Relaxed surfaces of CoZnRu2 (P-6m2)

Miller indices refer to the conventional cell with roughly a = 2.7 Å, c = 8.4 Å. A slab's termination, or an adsorbate's site, needn't be the most stable one. Unless it was free, the lattice is the bulk crystal's, which may come from another functional.

A (0001) slab (2 Co, 4 Ru and 2 Zn atoms, net moment 3.9 μB), relaxed in r2SCAN with the first 4 atoms held:
8
Lattice="2.6697 0 0 -1.3349 2.312 0 0 0 28.9813" pbc="T T F"
Zn 0 0 5.94
Ru 0 1.541 8.15
Co 0 0 10.149
Ru 0 1.541 12.144
Zn 0 0 14.348
Ru 0 1.541 16.527
Co 0 0 18.536
Ru 0 1.541 20.533

A (0001) slab with N added as an adsorbate (14 Co, 1 N, 28 Ru and 14 Zn atoms, net moment 27 μB), relaxed in r2SCAN with the first 28 atoms held:
57
Lattice="-1.3349 6.9361 0 -6.6743 2.312 0 0 0 28.9813" pbc="T T F"
Zn 0 0 5.94
Zn -4.005 2.312 5.94
Zn -1.335 2.312 5.94
Zn -5.339 4.624 5.94
Zn -2.67 4.624 5.94
Zn -6.674 6.936 5.94
Zn -4.005 6.936 5.94
Ru -2.67 1.541 8.15
Ru -6.674 3.853 8.15
Ru -4.005 3.853 8.15
Ru -1.335 3.853 8.15
Ru -5.339 6.165 8.15
Ru -2.67 6.165 8.15
Ru -6.674 8.477 8.15
Co 0 0 10.149
Co -4.005 2.312 10.149
Co -1.335 2.312 10.149
Co -5.339 4.624 10.149
Co -2.67 4.624 10.149
Co -6.674 6.936 10.149
Co -4.005 6.936 10.149
Ru -2.67 1.541 12.144
Ru -6.674 3.853 12.144
Ru -4.005 3.853 12.144
Ru -1.335 3.853 12.144
Ru -5.339 6.165 12.144
Ru -2.67 6.165 12.144
Ru -6.674 8.477 12.144
Zn 0 0 14.344
Zn -4.009 2.314 14.341
Zn -1.334 2.308 14.341
Zn -5.339 4.626 14.344
Zn -2.666 4.627 14.341
Zn -6.673 6.935 14.344
Zn -4.007 6.936 14.344
Ru -2.673 1.544 16.515
Ru -1.336 3.849 16.515
Ru -6.671 3.851 16.526
Ru -4 3.855 16.515
Ru -5.339 6.165 16.528
Ru -2.669 6.17 16.526
Ru -6.678 8.475 16.526
Co 0 0 18.543
Co -4.019 2.321 18.529
Co -1.336 2.295 18.529
Co -5.319 4.617 18.536
Co -2.655 4.632 18.529
Co -6.691 6.922 18.536
Co -4.008 6.957 18.536
Ru -2.706 1.578 20.52
Ru -1.349 3.804 20.52
Ru -3.955 3.866 20.52
Ru -5.339 6.165 20.548
Ru -6.653 3.951 20.593
Ru -2.765 6.135 20.593
Ru -6.6 8.41 20.593
N 0 0 21.543

A (0001) slab with O added as an adsorbate (14 Co, 1 O, 28 Ru and 14 Zn atoms, net moment 27.1 μB), relaxed in r2SCAN with the first 28 atoms held:
57
Lattice="-1.3349 6.9361 0 -6.6743 2.312 0 0 0 28.9813" pbc="T T F"
Zn 0 0 5.94
Zn -4.005 2.312 5.94
Zn -1.335 2.312 5.94
Zn -5.339 4.624 5.94
Zn -2.67 4.624 5.94
Zn -6.674 6.936 5.94
Zn -4.005 6.936 5.94
Ru -2.67 1.541 8.15
Ru -6.674 3.853 8.15
Ru -4.005 3.853 8.15
Ru -1.335 3.853 8.15
Ru -5.339 6.165 8.15
Ru -2.67 6.165 8.15
Ru -6.674 8.477 8.15
Co 0 0 10.149
Co -4.005 2.312 10.149
Co -1.335 2.312 10.149
Co -5.339 4.624 10.149
Co -2.67 4.624 10.149
Co -6.674 6.936 10.149
Co -4.005 6.936 10.149
Ru -2.67 1.541 12.144
Ru -6.674 3.853 12.144
Ru -4.005 3.853 12.144
Ru -1.335 3.853 12.144
Ru -5.339 6.165 12.144
Ru -2.67 6.165 12.144
Ru -6.674 8.477 12.144
Zn 0 0 14.347
Zn -4.009 2.314 14.345
Zn -1.335 2.307 14.345
Zn -5.338 4.626 14.347
Zn -2.665 4.627 14.345
Zn -6.673 6.934 14.347
Zn -4.006 6.936 14.347
Ru -2.675 1.545 16.524
Ru -1.335 3.847 16.524
Ru -6.671 3.852 16.532
Ru -3.999 3.856 16.524
Ru -5.339 6.165 16.534
Ru -2.671 6.169 16.532
Ru -6.677 8.475 16.532
Co 0 0 18.544
Co -4.025 2.32 18.533
Co -1.332 2.291 18.533
Co -5.328 4.618 18.538
Co -2.653 4.638 18.533
Co -6.685 6.93 18.538
Co -4.005 6.949 18.538
Ru -2.722 1.572 20.509
Ru -1.335 3.792 20.509
Ru -3.951 3.884 20.509
Ru -5.339 6.165 20.537
Ru -6.648 3.942 20.583
Ru -2.759 6.144 20.583
Ru -6.611 8.411 20.583
O 0 0 21.693
